Relaxed structures: P4/nmm LaCuOSe(102) on F-43m ZnSe(100)

2 cells of LaCuOSe(102) on 6 of ZnSe(100), with [010] along [01-1]; the film is strained by +0.5% and −1.3% in the plane and +0.4% along its normal. The learned potential PET-MAD placed the film on the substrate, for up to three pairs of terminations. DFT then relaxed up to 6 Å on each side of the interface, with the rest of the substrate held and the rest of the film rigid, and the same atoms of each slab alone.

The interface (28 Cu, 28 La, 28 O, 70 Se and 42 Zn atoms), relaxed in r2SCAN+rVV10:
196
Lattice="0 7.9828 0 -11.9743 -3.9914 0 0 0 51.84" pbc="T T F"
Zn -9.984 -1.989 6.583
Zn -5.993 2.002 6.583
Zn -2.001 5.994 6.583
Se -7.745 -1.995 6.702
Se -11.737 1.996 6.702
Se -8.229 1.996 6.707
Se -3.754 1.996 6.702
Se -0.247 1.997 6.707
Se -4.238 5.988 6.707
Zn -7.986 -0.001 8.169
Zn -3.996 0.002 8.17
Zn -0.004 -0.001 8.169
Zn -7.988 3.993 8.17
Zn -3.995 3.991 8.169
Zn -0.005 3.993 8.17
Se -9.983 -0.011 9.598
Se -5.991 0.011 9.599
Se -2.001 -0.011 9.598
Se -9.983 4.002 9.599
Se -5.992 3.98 9.598
Se -2 4.002 9.599
Zn -9.979 -1.996 11.01
Zn -5.987 -1.996 11.01
Zn -9.979 1.996 11.01
Zn -5.987 1.996 11.01
Zn -1.996 1.996 11.01
Zn -1.996 5.987 11.01
Se -7.983 -1.996 12.421
Se -7.983 1.996 12.421
Se -3.991 1.996 12.421
Se 0 1.996 12.421
Se -3.991 5.987 12.421
Se 0 5.987 12.421
Zn -7.983 0 13.832
Zn -3.991 0 13.832
Zn 0 0 13.832
Zn -7.983 3.991 13.832
Zn -3.991 3.991 13.832
Zn 0 3.991 13.832
Se -9.979 0 15.243
Se -5.987 0 15.243
Se -1.996 0 15.243
Se -9.979 3.991 15.243
Se -5.987 3.991 15.243
Se -1.996 3.991 15.243
Zn -9.979 -1.996 16.655
Zn -5.987 -1.996 16.655
Zn -9.979 1.996 16.655
Zn -5.987 1.996 16.655
Zn -1.996 1.996 16.655
Zn -1.996 5.987 16.655
Se -7.983 -1.996 18.066
Se -7.983 1.996 18.066
Se -3.991 1.996 18.066
Se 0 1.996 18.066
Se -3.991 5.987 18.066
Se 0 5.987 18.066
Zn -7.972 3.991 19.443
Zn -7.971 -0.002 19.479
Zn -3.937 -0.004 19.501
Zn -0.092 0 19.464
Zn -3.977 3.989 19.485
Zn -0.034 3.99 19.457
Se -10.011 -0.112 20.849
Se -10.013 3.871 20.787
Se -5.967 0.02 20.867
Se -6.01 4.025 20.854
Se -1.979 4.003 20.902
Se -1.979 0.011 20.992
Zn -10.046 -2.201 22.205
Zn -10.043 1.94 22.222
Zn -5.931 -1.976 22.283
Zn -5.949 2.041 22.251
Zn -1.941 2.063 22.401
Zn -1.951 5.945 22.403
Se -8.043 -2.02 23.637
Se -8.014 1.596 23.602
Se -4.016 2.4 23.719
Se -4 5.93 23.744
Se -11.91 -2.162 23.848
Se -11.881 1.782 23.861
Zn -10.267 -0.215 24.068
Zn -4.249 0.186 24.326
Zn -8.356 3.76 24.416
O -9.765 -0.306 25.942
O -9.57 3.689 25.966
Cu -3.909 3.476 26.238
Se -6.239 -0.332 26.424
Se -6.317 3.647 26.48
La -11.955 3.647 26.56
Cu -3.857 -0.515 26.66
La -0.118 3.644 26.655
La -8.786 -2.265 26.881
La -8.779 1.636 26.86
Se -2.663 1.526 26.997
Se -2.684 5.459 27.046
O -11.062 -2.349 27.437
O -11.063 1.657 27.434
Cu -5.249 1.635 27.561
Cu -5.276 5.581 27.555
Cu -6.449 -0.378 28.915
Cu -6.535 3.606 28.938
O -0.482 7.604 28.921
O -0.487 3.607 28.953
Se -8.932 -0.359 29.45
Se -8.982 3.626 29.465
La -2.766 -0.398 29.636
La -2.802 3.595 29.622
La -11.563 -2.385 29.807
La -11.563 1.63 29.801
Se -5.412 1.622 30.021
Se -5.423 5.599 30.022
Cu -7.865 -2.372 30.475
Cu -7.855 1.648 30.472
O -1.844 1.604 30.486
O -1.842 5.594 30.49
Cu -9.237 -0.391 31.96
O -3.248 -0.389 31.954
Cu -9.237 3.601 31.96
O -3.248 3.603 31.954
Se -11.697 -0.381 32.452
Se -11.697 3.61 32.452
La -5.524 -0.4 32.608
La -5.524 3.592 32.608
La -2.333 1.612 32.809
La -2.333 5.604 32.809
Se -8.139 -2.389 32.963
Se -8.139 1.602 32.963
Cu -10.603 -2.377 33.455
Cu -10.603 1.615 33.455
O -4.611 1.604 33.462
O -4.611 5.595 33.462
O -6.006 -0.389 34.935
O -6.006 3.603 34.935
Cu -0.021 3.601 34.941
Cu -0.021 7.592 34.941
Se -2.481 -0.381 35.432
Se -2.481 3.61 35.432
La -8.282 -0.4 35.588
La -8.282 3.592 35.588
La -5.092 1.612 35.79
La -5.092 5.604 35.79
Se -10.897 -2.389 35.944
Se -10.897 1.602 35.944
O -7.369 -2.388 36.442
O -7.369 1.604 36.442
Cu -1.387 1.615 36.436
Cu -1.387 5.606 36.436
O -8.764 -0.389 37.916
Cu -2.779 -0.391 37.921
O -8.764 3.603 37.916
Cu -2.779 3.601 37.921
Se -5.239 -0.381 38.413
Se -5.239 3.61 38.413
La -11.04 -0.4 38.569
La -11.04 3.592 38.569
La -7.85 -2.379 38.771
La -7.85 1.612 38.771
Se -1.681 1.602 38.925
Se -1.681 5.594 38.925
O -10.127 -2.388 39.423
O -10.127 1.604 39.423
Cu -4.145 1.615 39.416
Cu -4.145 5.606 39.416
O -11.532 -0.392 40.892
Cu -5.555 -0.392 40.916
O -11.532 3.599 40.892
Cu -5.555 3.6 40.916
Se -7.995 -0.386 41.364
Se -7.995 3.605 41.364
La -1.844 -0.392 41.483
La -1.844 3.599 41.483
La -10.604 -2.389 41.738
La -10.604 1.602 41.738
Se -4.443 1.604 41.904
Se -4.443 5.595 41.904
O -0.934 1.604 42.367
O -0.934 5.595 42.367
Cu -6.907 1.612 42.461
Cu -6.907 5.603 42.461
Cu -8.099 -0.387 43.828
O -2.302 -0.392 43.84
Cu -8.099 3.604 43.828
O -2.302 3.6 43.84
Se -10.759 -0.389 44.526
La -4.561 -0.39 44.543
Se -10.759 3.603 44.526
La -4.561 3.602 44.543
La -1.412 1.603 44.621
La -1.412 5.594 44.621
Cu -9.464 -2.383 44.767
Cu -9.464 1.609 44.767
Se -7.076 1.609 44.932
Se -7.076 5.6 44.932
O -3.639 1.604 45.312
O -3.639 5.595 45.312

The strained slab of P4/nmm LaCuOSe(102) alone (28 Cu, 28 La, 28 O and 28 Se atoms), relaxed in r2SCAN+rVV10:
112
Lattice="0 7.9828 0 -11.9743 -3.9914 0 0 0 33.6" pbc="T T F"
O -9.788 -0.432 7.14
O -9.787 3.559 7.14
Se -6.333 -0.432 7.527
Se -6.332 3.558 7.527
Cu -3.962 -0.436 7.73
Cu -3.962 3.562 7.73
La -8.856 -2.428 7.912
La -8.856 1.564 7.913
La -0.04 3.559 7.86
La -0.04 7.55 7.86
Se -2.662 1.563 7.969
Se -2.658 5.554 7.966
O -11.116 -2.428 8.622
O -11.115 1.564 8.623
Cu -5.355 1.563 8.645
Cu -5.368 5.554 8.649
Cu -6.517 -0.434 10.002
Cu -6.517 3.554 10.002
O -0.492 3.56 10.115
O -0.492 7.551 10.115
Se -8.978 -0.432 10.58
Se -8.978 3.559 10.58
La -2.816 -0.432 10.738
La -2.817 3.559 10.738
La -11.559 -2.427 10.995
La -11.558 1.565 10.996
Se -5.425 1.56 11.124
Se -5.425 5.551 11.124
Cu -7.864 -2.427 11.569
Cu -7.864 1.564 11.569
O -1.88 1.564 11.594
O -1.88 5.556 11.593
Cu -9.275 -0.435 13.071
O -3.286 -0.433 13.065
Cu -9.275 3.556 13.071
O -3.286 3.558 13.065
Se -11.735 -0.426 13.563
Se -11.735 3.566 13.563
La -5.561 -0.444 13.719
La -5.561 3.547 13.719
La -2.371 1.568 13.92
La -2.371 5.559 13.92
Se -8.176 -2.434 14.074
Se -8.176 1.558 14.074
Cu -10.641 -2.421 14.566
Cu -10.641 1.57 14.566
O -4.649 1.559 14.572
O -4.649 5.551 14.572
O -6.044 -0.433 16.046
O -6.044 3.558 16.046
Cu -0.059 3.556 16.051
Cu -0.059 7.548 16.051
Se -2.519 -0.426 16.543
Se -2.519 3.566 16.543
La -8.319 -0.444 16.699
La -8.319 3.547 16.699
La -5.129 1.568 16.901
La -5.129 5.559 16.901
Se -10.934 -2.434 17.055
Se -10.934 1.558 17.055
Cu -1.425 1.57 17.547
Cu -1.425 5.561 17.547
O -7.407 -2.432 17.553
O -7.407 1.559 17.553
O -8.802 -0.433 19.026
Cu -2.817 -0.435 19.032
O -8.802 3.558 19.026
Cu -2.817 3.556 19.032
Se -5.277 -0.426 19.524
Se -5.277 3.566 19.524
La -11.077 -0.444 19.68
La -11.077 3.547 19.68
La -7.887 -2.424 19.881
La -7.887 1.568 19.881
Se -1.718 1.558 20.035
Se -1.718 5.549 20.035
O -10.165 -2.432 20.534
O -10.165 1.559 20.534
Cu -4.183 1.57 20.527
Cu -4.183 5.561 20.527
O -11.569 -0.436 22.003
Cu -5.593 -0.436 22.026
O -11.569 3.555 22.003
Cu -5.593 3.555 22.026
Se -8.033 -0.431 22.475
Se -8.033 3.561 22.475
La -1.881 -0.437 22.593
La -1.881 3.554 22.593
La -10.642 -2.434 22.848
La -10.642 1.558 22.848
Se -4.48 1.559 23.014
Se -4.48 5.551 23.014
O -0.972 1.559 23.478
O -0.972 5.551 23.478
Cu -6.944 1.567 23.571
Cu -6.944 5.559 23.571
Cu -8.136 -0.432 24.939
Cu -8.136 3.56 24.939
O -2.339 -0.436 24.95
O -2.339 3.555 24.95
Se -10.797 -0.433 25.637
Se -10.797 3.558 25.637
La -4.599 -0.434 25.654
La -1.45 1.558 25.732
La -4.599 3.557 25.654
La -1.45 5.55 25.732
Cu -9.501 -2.427 25.878
Cu -9.501 1.564 25.878
Se -7.114 1.564 26.043
Se -7.114 5.555 26.043
O -3.677 1.559 26.422
O -3.677 5.551 26.422

The interface (28 Cu, 28 La, 28 O, 70 Se and 42 Zn atoms), relaxed in r2SCAN+rVV10:
196
Lattice="0 7.9828 0 -11.9743 -3.9914 0 0 0 56" pbc="T T F"
Se -7.993 1.993 7.19
Se -0.01 1.993 7.19
Se -4.001 5.985 7.19
Zn -3.992 -0.492 8.912
Zn -7.986 0.492 8.916
Zn -0.003 0.492 8.916
Zn -7.983 3.499 8.912
Zn -0.001 3.499 8.912
Zn -3.995 4.484 8.916
Se -9.984 0.002 10.236
Se -5.989 0.002 10.233
Se -2.001 0.002 10.236
Se -9.98 3.993 10.233
Se -5.992 3.994 10.236
Se -1.997 3.993 10.233
Zn -9.957 -1.994 11.663
Zn -6.007 -1.992 11.665
Zn -9.999 1.999 11.665
Zn -5.965 1.998 11.663
Zn -2.016 1.999 11.665
Zn -1.974 5.989 11.663
Se -7.983 -1.996 13.07
Se -7.983 1.996 13.07
Se -3.991 1.996 13.07
Se 0 1.996 13.07
Se -3.991 5.987 13.07
Se 0 5.987 13.07
Zn -7.983 0 14.481
Zn -3.991 0 14.481
Zn 0 0 14.481
Zn -7.983 3.991 14.481
Zn -3.991 3.991 14.481
Zn 0 3.991 14.481
Se -9.979 0 15.892
Se -5.987 0 15.892
Se -1.996 0 15.892
Se -9.979 3.991 15.892
Se -5.987 3.991 15.892
Se -1.996 3.991 15.892
Zn -9.979 -1.996 17.303
Zn -5.987 -1.996 17.303
Zn -9.979 1.996 17.303
Zn -5.987 1.996 17.303
Zn -1.996 1.996 17.303
Zn -1.996 5.987 17.303
Se -7.983 -1.996 18.714
Se -7.983 1.996 18.714
Se -3.991 1.996 18.714
Se 0 1.996 18.714
Se -3.991 5.987 18.714
Se 0 5.987 18.714
Zn -7.983 0 20.125
Zn -3.991 0 20.125
Zn 0 0 20.125
Zn -7.983 3.991 20.125
Zn -3.991 3.991 20.125
Zn 0 3.991 20.125
Se -9.977 -0.014 21.524
Se -5.989 0.023 21.541
Se -1.996 0.007 21.528
Se -5.988 3.986 21.53
Se -9.973 4.004 21.551
Se -1.999 3.985 21.56
Zn -6.015 -2.001 22.907
Zn -9.962 1.97 22.916
Zn -1.986 6.019 22.946
Zn -10.004 -1.967 22.968
Zn -5.968 2.024 22.963
Zn -1.991 1.968 22.962
Se -11.941 1.961 24.326
Se -4.03 5.995 24.321
Se -7.988 -1.995 24.376
Se -0.016 1.939 24.423
Se -7.97 1.985 24.376
Se -3.981 1.973 24.435
Zn -4.431 -0.064 25.733
Zn -7.582 -0.006 25.712
Zn -11.462 3.884 25.729
Zn -0.439 3.939 25.686
Zn -8.498 3.985 25.682
Zn -3.497 3.999 25.661
Se -1.968 4.645 27.252
Se -6.021 -0.054 27.431
Se -9.943 3.954 27.454
O -3.604 1.902 29.546
O -3.61 5.942 29.583
Se -0.161 1.923 29.938
Cu -9.754 -2.102 30.041
Se -0.153 5.943 29.985
Cu -9.748 1.976 30.052
La -5.842 1.906 30.209
La -5.839 5.939 30.215
La -2.692 -0.071 30.348
La -2.691 3.904 30.299
Se -8.528 -0.066 30.362
Se -8.441 3.929 30.509
Cu -11.11 -0.069 31.013
O -4.957 -0.064 31.035
O -4.961 3.917 30.98
Cu -11.14 3.942 31.069
Cu -0.363 1.94 32.41
Cu -0.37 5.91 32.445
O -6.313 -2.057 32.504
O -6.317 1.923 32.502
Se -2.813 1.926 32.99
Se -2.82 5.913 32.994
La -8.62 -2.062 33.144
La -8.621 1.929 33.144
La -5.404 -0.066 33.387
La -5.41 3.923 33.355
Se -11.236 -0.074 33.514
Se -11.24 3.927 33.534
O -7.691 -0.067 34.001
Cu -1.707 -0.074 33.98
O -7.686 3.924 34.009
Cu -1.699 3.921 33.979
O -9.085 -2.064 35.474
O -9.085 1.927 35.474
Cu -3.1 1.925 35.479
Cu -3.1 5.917 35.479
Se -5.561 1.935 35.971
Se -5.561 5.926 35.971
La -11.361 -2.075 36.127
La -11.361 1.916 36.127
La -8.171 -0.063 36.329
La -8.171 3.929 36.329
Se -2.002 -0.073 36.483
Se -2.002 3.918 36.483
O -10.449 -0.072 36.981
Cu -4.466 -0.061 36.974
O -10.449 3.92 36.981
Cu -4.466 3.931 36.974
O -11.844 -2.064 38.454
O -11.844 1.927 38.454
Cu -5.859 1.925 38.46
Cu -5.859 5.917 38.46
Se -8.319 -2.056 38.952
Se -8.319 1.935 38.952
La -2.145 1.916 39.108
La -2.145 5.908 39.108
La -10.929 -0.063 39.309
La -10.929 3.929 39.309
Se -4.76 -0.073 39.463
Se -4.76 3.918 39.463
Cu -7.225 -0.061 39.955
O -1.233 -0.072 39.962
Cu -7.225 3.931 39.955
O -1.233 3.92 39.962
Cu -8.617 -2.066 41.44
Cu -8.617 1.925 41.44
O -2.627 1.928 41.435
O -2.627 5.919 41.435
Se -11.077 -2.056 41.932
Se -11.077 1.935 41.932
La -4.903 1.916 42.088
La -4.903 5.908 42.088
La -1.713 -0.063 42.29
La -1.713 3.929 42.29
Se -7.518 -0.073 42.444
Se -7.518 3.919 42.444
Cu -9.983 -0.061 42.936
O -3.991 -0.072 42.942
Cu -9.983 3.931 42.936
O -3.991 3.92 42.942
Cu -11.393 -2.067 44.435
Cu -11.393 1.924 44.435
O -5.395 1.924 44.411
O -5.395 5.915 44.411
Se -1.859 1.93 44.883
Se -1.859 5.921 44.883
La -7.681 -2.068 45.002
La -7.681 1.924 45.002
La -4.468 -0.073 45.257
La -4.468 3.918 45.257
Se -10.28 -0.072 45.423
Se -10.28 3.92 45.423
O -6.772 -0.071 45.886
O -6.772 3.92 45.886
Cu -0.77 -0.064 45.98
Cu -0.77 3.928 45.98
Cu -1.962 1.929 47.348
Cu -1.962 5.92 47.348
O -8.139 -2.067 47.359
O -8.139 1.925 47.359
Se -4.622 1.928 48.045
Se -4.622 5.919 48.045
La -10.399 -2.065 48.062
La -7.25 -0.072 48.141
La -10.399 1.926 48.062
La -7.25 3.919 48.141
Cu -3.327 -0.067 48.286
Cu -3.327 3.925 48.286
Se -0.94 -0.067 48.451
Se -0.94 3.925 48.451
O -9.477 -0.071 48.831
O -9.477 3.92 48.831
